Relaxed structures from a DFT study of interstitial H near the interface of Si3N4 on Si(001)

They can include metastable forms and reference structures, such as a clean host or a free molecule. Learned potentials proposed many of the starting structures, and made any amorphous part.

A periodic cell (H19N72Si163, net moment 1 μB), relaxed in r2SCAN:
254
Lattice="11.5491 0 0 0 11.5491 0 0.5542 0.4135 28.1478" pbc="T T T"
N 6.851 3.526 0.019
N 11.389 5.022 0.086
Si 6.572 8.944 0.063
N 6.558 10.632 0.119
H 0.124 5.969 0.307
N 4.039 3.927 0.478
N 4.161 0.205 0.573
Si 9.718 0.45 0.806
Si 9.915 4.55 0.986
Si 9.724 8.458 0.978
Si 2.477 3.457 1.162
Si 5.646 3.792 1.226
Si 2.55 11.509 1.246
Si 2.816 7.722 1.326
Si 5.65 11.408 1.421
Si 5.211 7.822 1.547
Si 9.968 2.363 2.223
Si 2.126 5.663 2.349
Si 9.767 6.385 2.378
Si 5.891 5.801 2.516
Si 9.635 10.2 2.484
Si 5.995 1.911 2.584
Si 2.164 9.629 2.58
Si 2.265 1.796 2.71
Si 5.722 9.668 2.93
Si 8.037 2.159 3.728
Si 0.183 6.051 3.704
Si 0.2 2.143 3.793
Si 7.875 6.047 3.778
Si 0.101 9.879 3.771
Si 3.967 5.769 3.89
Si 7.829 9.844 3.954
Si 4.145 1.928 4.057
Si 3.843 9.727 4.22
Si 0.185 4.105 5.114
Si 7.932 4.075 5.122
Si 0.168 7.922 5.147
Si 0.165 0.219 5.199
Si 7.895 0.267 5.227
Si 7.855 7.885 5.247
Si 4.047 3.924 5.306
Si 3.949 7.695 5.325
Si 4.006 0.116 5.492
Si 9.832 4.056 6.521
Si 9.809 0.177 6.603
Si 2.064 4.028 6.569
Si 6.021 4.031 6.564
Si 2.02 7.842 6.62
Si 5.931 7.837 6.603
Si 9.811 7.857 6.558
Si 2.014 0.196 6.689
Si 6.012 0.184 6.684
Si 9.815 2.148 7.916
Si 9.813 5.947 7.938
Si 9.803 9.769 7.949
Si 2.044 2.148 7.986
Si 5.978 2.145 7.979
Si 2.054 5.929 7.965
Si 5.968 5.93 7.962
Si 2.066 9.765 7.977
Si 5.97 9.756 7.973
Si 11.69 2.148 9.349
Si 4.011 2.152 9.297
Si 7.913 2.151 9.314
Si 7.889 5.949 9.313
Si 11.71 5.933 9.341
Si 4.01 5.955 9.29
Si 7.882 9.74 9.338
Si 4.018 9.772 9.306
Si 11.711 9.748 9.351
Si 4.019 0.183 10.597
Si 7.892 0.184 10.601
Si 11.716 0.175 10.63
Si 4.002 4.067 10.683
Si 7.882 4.065 10.714
Si 11.717 4.059 10.743
Si 4.013 7.846 10.7
Si 7.869 7.821 10.739
Si 11.722 7.823 10.746
Si 5.953 0.222 11.92
Si 2.106 0.204 11.958
Si 5.919 4.086 12.04
Si 9.796 11.674 11.967
Si 2.112 4.083 12.094
Si 9.797 4.073 12.089
Si 2.114 7.836 12.115
Si 5.917 7.829 12.098
Si 9.793 7.788 12.106
Si 2.147 2.105 13.349
Si 5.885 2.128 13.308
Si 9.805 2.061 13.267
Si 2.077 9.856 13.331
Si 5.981 9.869 13.273
Si 9.794 9.762 13.356
Si 2.136 5.941 13.592
Si 5.881 5.914 13.554
Si 9.802 5.923 13.587
Si 7.854 2.019 14.531
Si 11.729 2.025 14.591
Si 4.053 10.023 14.571
Si 7.86 9.745 14.681
Si 11.711 9.785 14.714
Si 4.029 2.19 14.785
Si 7.809 5.852 14.917
Si 11.761 5.934 14.983
Si 4.022 5.936 15.106
Si 7.842 11.723 15.934
Si 4.125 8.222 15.974
Si 11.645 11.729 16.021
Si 4.014 0.283 16.123
Si 7.874 3.75 16.072
Si 11.726 3.8 16.086
Si 7.768 7.871 16.148
Si 11.841 7.983 16.244
Si 3.999 3.814 16.546
H 9.604 9.797 17.164
Si 9.682 0.684 17.28
Si 9.809 3.151 17.265
Si 9.74 8.304 17.302
Si 2.356 8.694 17.384
Si 6.017 11.704 17.396
Si 2.001 11.794 17.389
Si 5.91 8.542 17.466
Si 6.166 3.213 17.612
Si 1.821 3.317 17.711
N 6.067 10.139 18.205
N 2.121 10.256 18.266
N 6.252 1.561 18.477
N 1.652 1.652 18.481
N 2.773 7.449 18.557
H 6.362 6.643 18.751
N 5.67 7.389 18.766
N 9.826 4.011 18.861
N 6.661 4.348 18.937
N 1.351 4.54 18.933
H 11.578 7.181 18.912
H 6.835 10.104 18.888
Si 4.177 6.862 19.397
N 11.139 9.89 19.445
Si 9.94 11.159 19.387
N 4.029 5.125 19.467
Si 1.352 7.344 19.538
Si 8.249 4.068 19.641
Si 9.829 8.712 19.604
Si 11.345 4.252 19.747
Si 1.25 10.161 19.784
Si 0.806 1.374 20.034
Si 5.371 4.302 20.113
N 8.761 10.08 20.124
N 10.694 0.878 20.206
Si 6.455 1.689 20.218
H 10.071 1.668 20.329
Si 2.457 4.901 20.263
N 7.892 2.598 20.573
N 0.538 2.935 20.65
N 1.63 8.744 20.553
N 5.207 2.776 20.79
N 1.75 6.344 20.823
H 4.029 10.291 20.848
N 1.604 11.543 20.808
H 6.189 8.763 20.927
N 9.303 7.755 20.982
N 8.393 5.029 21.082
N 4.157 7.173 21.193
N 10.955 5.056 21.271
N 6.003 0.569 21.5
Si 2.573 7.751 21.528
H 6.429 5.996 21.56
Si 8.373 9.221 21.597
N 5.786 5.214 21.677
Si 9.602 6.15 21.679
N 6.64 9.22 21.72
N 3.092 4.382 21.819
Si 8.413 3.538 21.946
N 4.005 10.396 21.865
Si 11.289 3.479 22.04
Si 4.914 1.786 22.18
Si 4.174 5.747 22.239
Si 2.667 11.469 22.223
N 3.199 1.578 22.349
H 6.24 4.567 22.323
Si 5.717 10.568 22.287
N 9.846 2.726 22.385
H 11.602 8.748 22.485
Si 2.523 3.095 22.847
H 11.037 11.567 22.798
N 11.319 7.956 23.051
N 2.428 8.068 23.122
N 0.846 3.035 23.222
N 8.978 9.529 23.231
N 9.29 6.41 23.411
N 8.005 3.8 23.64
N 8.232 0.93 23.848
N 5.463 2.038 23.828
Si 9.829 8.077 23.834
N 2.116 10.833 23.801
N 10.906 11.513 23.809
Si 9.12 2.39 23.898
N 4.221 5.922 23.93
Si 1.116 7.424 23.942
N 6.063 10.817 23.994
N 1.368 5.778 24.097
H 4.464 7.927 24.212
Si 9.245 11.067 24.181
Si 2.685 9.243 24.326
N 3.1 3.517 24.381
Si 6.604 0.869 24.453
H 0.6 5.267 24.525
Si 8.398 5.313 24.467
N 4.323 8.814 24.68
Si 11.994 2.732 24.845
Si 2.82 5.182 24.776
Si 0.813 11.53 24.776
N 7.038 6.278 24.871
N 10.286 2.504 25.065
Si 4.477 2.782 25.092
Si 5.491 5.636 25.051
N 1.42 8.428 25.33
Si 5.579 9.758 25.286
N 1.308 1.477 25.53
N 10.108 8.388 25.553
N 5.239 4.132 25.807
N 11.952 4.075 25.902
N 8.818 10.827 25.851
N 9.105 4.856 25.994
N 11.901 10.705 26.146
N 6.586 0.997 26.188
N 3.934 1.712 26.318
Si 10.31 3.71 26.252
N 6.994 8.83 26.261
Si 11.675 9.029 26.271
Si 6.779 7.075 26.439
Si 8.827 9.215 26.356
N 2.816 5.332 26.503
N 4.753 10.566 26.509
N 5.2 6.515 26.578
Si 2.313 1.704 26.95
Si 5.046 0.614 27.009
H 4.073 10.009 27.011
Si 8.014 11.928 27.037
Si 4.444 5.058 27.096
Si 1.414 4.562 27.174
H 10.262 3.237 27.629
Si 8.585 5.069 27.678
N 7.811 6.577 27.666
Si 12.003 11.069 27.832
N 9.05 1.322 27.891
N 2.064 3.17 27.937
H 2.991 8.322 28.041
N 11.609 9.238 28.029
N 2.045 11.871 27.994
H 7.746 2.972 28.117
H 8.396 7.304 28.069
N 8.849 8.995 28.062

A periodic cell (H19N72Si163, charge -1), relaxed in r2SCAN:
254
Lattice="11.5491 0 0 0 11.5491 0 0.5542 0.4135 28.1478" pbc="T T T"
N 6.883 3.527 0.016
Si 6.556 8.945 0.023
N 11.403 5.016 0.139
N 6.564 10.636 0.137
H 0.098 5.987 0.295
N 4.054 3.856 0.395
N 4.164 0.228 0.596
Si 9.729 0.452 0.812
Si 9.919 4.55 1.003
Si 9.713 8.478 0.958
Si 2.529 3.434 1.115
Si 5.628 3.782 1.165
Si 2.555 11.512 1.247
Si 2.814 7.723 1.304
Si 5.653 11.401 1.428
Si 5.199 7.815 1.494
Si 9.97 2.365 2.231
Si 2.142 5.652 2.316
Si 9.765 6.396 2.379
Si 5.878 5.799 2.462
Si 9.633 10.199 2.49
Si 5.998 1.919 2.563
Si 2.165 9.622 2.576
Si 2.274 1.808 2.703
Si 5.713 9.642 2.919
Si 8.033 2.159 3.725
Si 0.197 6.05 3.682
Si 0.21 2.146 3.79
Si 7.856 6.05 3.753
Si 0.104 9.879 3.767
Si 3.975 5.768 3.867
Si 7.815 9.843 3.948
Si 4.155 1.924 4.049
Si 3.844 9.727 4.216
Si 0.185 4.11 5.104
Si 7.926 4.081 5.108
Si 0.172 7.915 5.132
Si 0.168 0.219 5.192
Si 7.892 0.264 5.221
Si 7.848 7.879 5.233
Si 4.048 3.926 5.288
Si 3.952 7.689 5.307
Si 4.009 0.116 5.488
Si 9.827 4.057 6.508
Si 9.809 7.849 6.54
Si 9.809 0.175 6.595
Si 2.066 4.027 6.556
Si 6.018 4.027 6.554
Si 2.026 7.837 6.604
Si 5.929 7.832 6.594
Si 2.017 0.196 6.684
Si 6.013 0.179 6.682
Si 9.811 2.147 7.909
Si 9.812 5.944 7.931
Si 9.806 9.759 7.94
Si 2.04 2.148 7.98
Si 5.976 2.143 7.975
Si 2.055 5.926 7.955
Si 5.967 5.926 7.955
Si 5.971 9.748 7.969
Si 2.071 9.757 7.964
Si 4.007 2.148 9.291
Si 7.909 2.144 9.311
Si 11.686 2.143 9.342
Si 4.008 5.95 9.283
Si 7.887 5.943 9.308
Si 11.711 5.925 9.332
Si 7.885 9.73 9.332
Si 11.719 9.732 9.338
Si 4.019 9.765 9.3
Si 4.016 0.175 10.589
Si 7.893 0.174 10.595
Si 11.72 0.16 10.611
Si 3.998 4.064 10.678
Si 7.88 4.061 10.71
Si 11.715 4.054 10.735
Si 4.014 7.84 10.696
Si 7.872 7.813 10.736
Si 11.725 7.81 10.742
Si 5.95 0.209 11.914
Si 2.103 0.19 11.951
Si 5.915 4.077 12.039
Si 9.806 11.653 11.951
Si 2.109 4.071 12.092
Si 9.798 4.065 12.085
Si 2.117 7.823 12.118
Si 5.917 7.822 12.097
Si 9.795 7.778 12.107
Si 9.822 2.041 13.24
Si 2.145 2.09 13.342
Si 5.886 2.113 13.302
Si 2.075 9.845 13.332
Si 5.979 9.861 13.278
Si 9.794 9.751 13.358
Si 2.137 5.923 13.598
Si 5.88 5.905 13.556
Si 9.799 5.911 13.591
Si 7.873 1.986 14.491
Si 11.729 2.019 14.587
Si 4.05 10.005 14.575
Si 7.862 9.727 14.688
Si 11.707 9.776 14.717
Si 4.024 2.18 14.776
Si 7.808 5.833 14.919
Si 11.759 5.925 14.986
Si 4.023 5.91 15.11
Si 7.847 11.716 15.928
Si 7.884 3.702 16.027
Si 4.113 8.201 15.979
Si 11.64 11.727 16.02
Si 4.009 0.272 16.12
Si 11.716 3.79 16.09
Si 7.769 7.851 16.161
Si 11.837 7.978 16.253
Si 3.992 3.79 16.558
H 9.611 9.784 17.14
Si 9.684 0.671 17.291
Si 9.8 3.151 17.277
Si 9.74 8.296 17.323
Si 2.358 8.688 17.405
Si 6.017 11.69 17.395
Si 1.99 11.798 17.4
Si 5.898 8.517 17.47
Si 6.19 3.141 17.57
Si 1.803 3.326 17.731
N 6.076 10.124 18.168
N 2.105 10.26 18.261
N 6.233 1.53 18.473
N 1.636 1.656 18.479
N 2.777 7.435 18.546
N 6.712 4.258 18.812
N 5.632 7.408 18.772
N 9.813 4.012 18.859
N 1.322 4.538 18.938
H 11.587 7.206 18.915
H 6.782 10.091 18.914
H 6.46 7.001 19.19
N 3.963 5.082 19.343
Si 4.173 6.815 19.418
Si 9.941 11.149 19.411
Si 1.365 7.345 19.543
N 11.142 9.878 19.476
Si 8.231 4.039 19.648
Si 9.817 8.708 19.635
Si 11.323 4.26 19.764
Si 1.262 10.159 19.811
Si 5.407 4.398 19.991
Si 0.796 1.385 20.051
N 8.754 10.082 20.129
N 10.687 0.881 20.203
Si 6.443 1.733 20.232
Si 2.473 4.894 20.269
H 10.053 1.654 20.376
N 1.689 8.74 20.54
N 7.922 2.562 20.568
N 0.515 2.944 20.66
H 5.947 5.533 20.721
N 5.269 2.896 20.796
N 1.745 6.336 20.817
N 1.609 11.56 20.811
H 4.017 10.292 20.875
N 9.237 7.745 20.98
N 8.322 4.999 21.105
N 4.186 7.097 21.215
H 6.056 8.646 21.156
N 10.9 5.061 21.277
N 5.977 0.639 21.52
Si 2.603 7.712 21.54
Si 8.323 9.227 21.605
Si 9.524 6.139 21.7
N 6.603 9.283 21.73
N 3.105 4.408 21.822
N 3.998 10.436 21.886
Si 8.373 3.514 21.986
Si 11.264 3.483 22.057
Si 4.93 1.907 22.197
Si 2.68 11.527 22.237
N 3.209 1.639 22.341
H 6.6 5.057 22.311
Si 5.695 10.632 22.313
N 9.833 2.703 22.392
Si 4.256 5.722 22.377
H 11.553 8.784 22.489
N 5.755 5.067 22.848
H 11.021 11.567 22.807
Si 2.526 3.154 22.861
N 11.274 7.973 23.029
N 2.372 8.126 23.096
N 0.841 3.062 23.227
N 8.952 9.551 23.225
N 9.226 6.435 23.429
N 8.08 3.806 23.71
Si 9.793 8.092 23.831
N 2.111 10.883 23.801
N 10.891 11.517 23.817
N 8.225 0.956 23.878
N 5.446 2.071 23.867
Si 9.146 2.403 23.935
Si 1.079 7.463 23.926
N 6.042 10.854 24.024
N 1.282 5.82 24.14
N 4.02 6.128 24.069
Si 9.221 11.082 24.188
Si 2.668 9.279 24.304
N 3.072 3.584 24.406
Si 6.587 0.908 24.48
H 0.488 5.334 24.533
Si 8.379 5.341 24.541
Si 5.582 5.427 24.515
H 4.334 7.85 24.484
N 4.284 8.855 24.701
Si 2.756 5.268 24.84
Si 0.802 11.557 24.778
Si 12.025 2.764 24.86
N 6.991 6.256 25.017
N 10.32 2.501 25.094
Si 4.467 2.866 25.116
N 1.387 8.479 25.305
Si 5.555 9.769 25.309
N 1.325 1.492 25.535
N 10.088 8.404 25.547
N 5.244 4.255 25.742
N 11.97 4.082 25.939
N 8.796 10.827 25.855
N 9.151 4.878 26.03
N 6.596 1.035 26.219
N 11.876 10.74 26.153
N 3.947 1.776 26.348
Si 10.333 3.712 26.276
N 6.972 8.824 26.295
Si 11.649 9.059 26.254
Si 8.789 9.206 26.346
Si 6.665 7.021 26.541
N 4.768 10.611 26.541
N 2.799 5.36 26.558
Si 5.053 0.662 27.022
Si 2.321 1.722 26.953
N 5.144 6.709 27.039
H 4.039 10.078 26.997
Si 8.012 11.93 27.047
Si 4.492 5.195 27.052
Si 1.427 4.572 27.209
H 10.279 3.242 27.657
Si 8.602 5.093 27.694
N 7.853 6.597 27.699
Si 12.012 11.078 27.833
N 9.061 1.313 27.904
N 2.042 3.158 27.966
H 8.46 7.326 28.049
H 2.934 8.36 28.047
N 11.607 9.253 28.024
N 2.056 11.873 27.995
H 7.778 2.975 28.101
N 8.849 9.022 28.06

A periodic cell (H19N72Si163, charge +1), relaxed in HSE06:
254
Lattice="11.5491 0 0 0 11.5491 0 0.5542 0.4135 28.1478" pbc="T T T"
N 6.882 3.519 0.038
H 7.793 6.868 0.01
N 11.423 5.028 0.128
Si 6.552 8.954 0.064
N 6.529 10.642 0.115
H 0.151 5.975 0.349
N 4.056 3.936 0.462
N 4.155 0.231 0.57
Si 9.72 0.451 0.809
Si 9.929 4.558 0.979
Si 9.73 8.477 0.967
Si 2.5 3.468 1.152
Si 5.657 3.8 1.218
Si 2.544 11.516 1.229
Si 2.822 7.725 1.35
Si 5.636 11.421 1.422
Si 5.211 7.831 1.573
Si 9.965 2.37 2.217
Si 2.14 5.661 2.356
Si 9.78 6.392 2.373
Si 5.897 5.804 2.519
Si 9.649 10.205 2.487
Si 5.992 1.921 2.586
Si 2.173 9.642 2.584
Si 2.267 1.802 2.7
Si 5.723 9.684 2.939
Si 8.039 2.161 3.729
Si 0.193 6.051 3.704
Si 0.201 2.148 3.787
Si 7.885 6.055 3.778
Si 0.112 9.885 3.776
Si 3.978 5.77 3.896
Si 7.836 9.853 3.955
Si 4.143 1.927 4.059
Si 3.845 9.74 4.229
Si 0.185 4.106 5.114
Si 7.936 4.08 5.12
Si 0.174 7.924 5.144
Si 0.17 0.227 5.199
Si 7.902 0.273 5.231
Si 7.861 7.891 5.245
Si 4.05 3.924 5.306
Si 3.956 7.701 5.32
Si 4.01 0.125 5.503
Si 9.832 4.058 6.522
Si 9.815 0.179 6.607
Si 2.065 4.03 6.566
Si 6.026 4.03 6.562
Si 2.027 7.845 6.616
Si 5.936 7.84 6.601
Si 9.817 7.859 6.557
Si 2.016 0.203 6.694
Si 6.02 0.186 6.689
Si 9.816 2.15 7.921
Si 9.817 5.948 7.94
Si 5.983 2.147 7.983
Si 2.042 2.154 7.991
Si 2.058 5.931 7.962
Si 5.972 5.931 7.959
Si 2.071 9.766 7.977
Si 5.977 9.755 7.978
Si 9.811 9.767 7.955
Si 7.914 2.149 9.32
Si 4.013 2.154 9.296
Si 7.89 5.947 9.314
Si 11.715 5.931 9.341
Si 4.013 5.955 9.286
Si 7.889 9.737 9.343
Si 4.023 9.772 9.308
Si 11.69 2.15 9.353
Si 11.721 9.743 9.356
Si 4.021 0.184 10.596
Si 7.895 0.181 10.604
Si 11.72 0.174 10.628
Si 4.003 4.069 10.682
Si 7.884 4.065 10.717
Si 11.719 4.06 10.745
Si 4.019 7.843 10.7
Si 7.874 7.816 10.742
Si 11.731 7.815 10.75
Si 5.954 0.22 11.922
Si 2.108 0.202 11.958
Si 5.918 4.081 12.045
Si 9.802 11.669 11.967
Si 2.116 4.076 12.097
Si 9.8 4.07 12.093
Si 2.124 7.826 12.123
Si 5.921 7.824 12.103
Si 9.799 7.78 12.109
Si 5.887 2.122 13.314
Si 9.809 2.056 13.267
Si 2.079 9.853 13.329
Si 5.98 9.867 13.278
Si 2.15 2.099 13.354
Si 9.798 9.755 13.353
Si 2.145 5.925 13.602
Si 5.886 5.907 13.562
Si 9.805 5.914 13.595
Si 7.858 2.016 14.531
Si 11.73 2.021 14.593
Si 4.05 10.018 14.573
Si 7.866 9.735 14.677
Si 11.712 9.774 14.709
Si 4.031 2.184 14.791
Si 7.815 5.838 14.924
Si 11.766 5.919 14.985
Si 4.03 5.914 15.116
Si 7.852 11.715 15.924
Si 4.123 8.212 15.969
Si 11.648 11.719 16.014
Si 4.019 0.275 16.132
Si 7.874 3.732 16.084
Si 11.722 3.787 16.099
Si 7.774 7.863 16.143
Si 11.846 7.975 16.24
Si 4.009 3.792 16.574
H 9.625 9.803 17.137
Si 9.691 0.668 17.277
Si 9.804 3.136 17.283
Si 9.748 8.309 17.292
Si 2.36 8.677 17.39
Si 6.036 11.688 17.392
Si 1.992 11.784 17.395
Si 5.909 8.523 17.459
Si 6.189 3.193 17.657
Si 1.817 3.301 17.726
N 6.082 10.12 18.177
N 2.107 10.242 18.256
N 6.298 1.531 18.471
N 1.621 1.637 18.479
N 2.776 7.434 18.549
N 5.659 7.368 18.735
H 6.387 6.665 18.804
N 9.815 3.953 18.889
N 1.347 4.513 18.945
H 11.587 7.186 18.89
H 6.815 10.079 18.891
N 6.679 4.29 18.973
N 4.031 5.096 19.432
Si 4.185 6.832 19.401
Si 9.933 11.14 19.394
Si 1.362 7.331 19.531
N 11.134 9.879 19.455
Si 9.834 8.693 19.6
Si 8.249 4.011 19.709
Si 11.342 4.231 19.748
Si 1.249 10.145 19.779
Si 0.782 1.363 20.035
N 8.76 10.05 20.12
N 10.668 0.859 20.238
Si 6.431 1.674 20.223
Si 5.382 4.295 20.186
H 10.049 1.659 20.315
Si 2.486 4.898 20.253
N 1.63 8.73 20.549
N 7.855 2.566 20.668
N 5.124 2.697 20.708
N 0.51 2.916 20.665
N 1.753 6.331 20.813
N 1.593 11.538 20.798
H 3.98 10.189 20.919
N 9.293 7.73 20.974
N 8.423 4.982 21.117
H 6.094 8.617 21.106
N 4.159 7.186 21.178
N 10.969 5.07 21.258
N 5.999 0.557 21.522
Si 2.578 7.723 21.522
N 5.775 5.112 21.647
H 6.583 5.716 21.636
Si 8.34 9.17 21.562
Si 9.591 6.12 21.672
N 6.62 9.215 21.741
N 3.109 4.384 21.806
N 3.986 10.403 21.915
Si 11.293 3.533 22.043
Si 8.305 3.527 22.061
Si 4.903 1.794 22.154
Si 4.297 5.721 22.198
Si 2.647 11.489 22.208
Si 5.704 10.572 22.296
N 3.195 1.575 22.384
H 11.581 8.661 22.395
N 9.824 2.827 22.454
Si 2.537 3.121 22.826
H 10.963 11.502 22.763
N 11.311 7.944 23.055
N 2.408 8.094 23.108
N 0.854 3.063 23.219
N 8.974 9.465 23.213
N 9.287 6.386 23.41
N 7.755 3.973 23.624
Si 9.7 1.76 23.746
N 10.754 11.767 23.731
N 8.257 0.85 23.802
N 5.489 2.068 23.817
Si 9.826 8.023 23.83
N 2.007 10.853 23.762
N 4.217 5.973 23.907
Si 1.117 7.436 23.937
H 6.887 3.58 23.966
N 6.077 10.825 24.007
N 1.369 5.798 24.118
H 4.412 7.981 24.207
Si 9.083 10.915 24.179
Si 2.642 9.277 24.298
Si 6.619 0.884 24.437
N 3.093 3.537 24.377
Si 8.346 5.369 24.478
H 0.615 5.312 24.597
N 4.279 8.868 24.681
Si 2.843 5.216 24.75
Si 0.807 11.613 24.775
Si 0.533 2.816 24.868
N 7.03 6.364 24.917
Si 5.476 5.708 25.028
N 10.383 2.461 25.066
Si 4.482 2.816 25.078
N 1.393 8.469 25.312
Si 5.552 9.783 25.297
N 1.357 1.514 25.522
N 10.087 8.382 25.545
N 5.255 4.176 25.769
N 11.927 4.125 25.93
N 8.775 10.777 25.854
N 9.082 4.857 25.971
N 11.821 10.757 26.091
N 6.608 1.012 26.171
Si 10.271 3.691 26.202
Si 11.643 9.065 26.236
N 3.963 1.752 26.32
N 6.965 8.842 26.313
Si 8.801 9.171 26.384
N 2.823 5.33 26.488
Si 6.754 7.088 26.488
N 4.744 10.603 26.514
N 5.173 6.54 26.588
Si 5.068 0.642 27.007
Si 2.346 1.727 26.956
H 4.044 10.066 27.006
Si 8.003 11.918 27.04
Si 4.448 5.065 27.078
Si 1.423 4.586 27.182
H 10.175 3.219 27.581
Si 8.6 5.064 27.664
N 7.806 6.566 27.69
Si 11.982 11.102 27.797
N 9.059 1.284 27.884
N 2.077 3.185 27.936
N 11.586 9.288 27.986
N 2.042 11.877 27.968
H 7.767 2.965 28.135
H 3.001 8.324 28.067
N 8.833 8.994 28.085
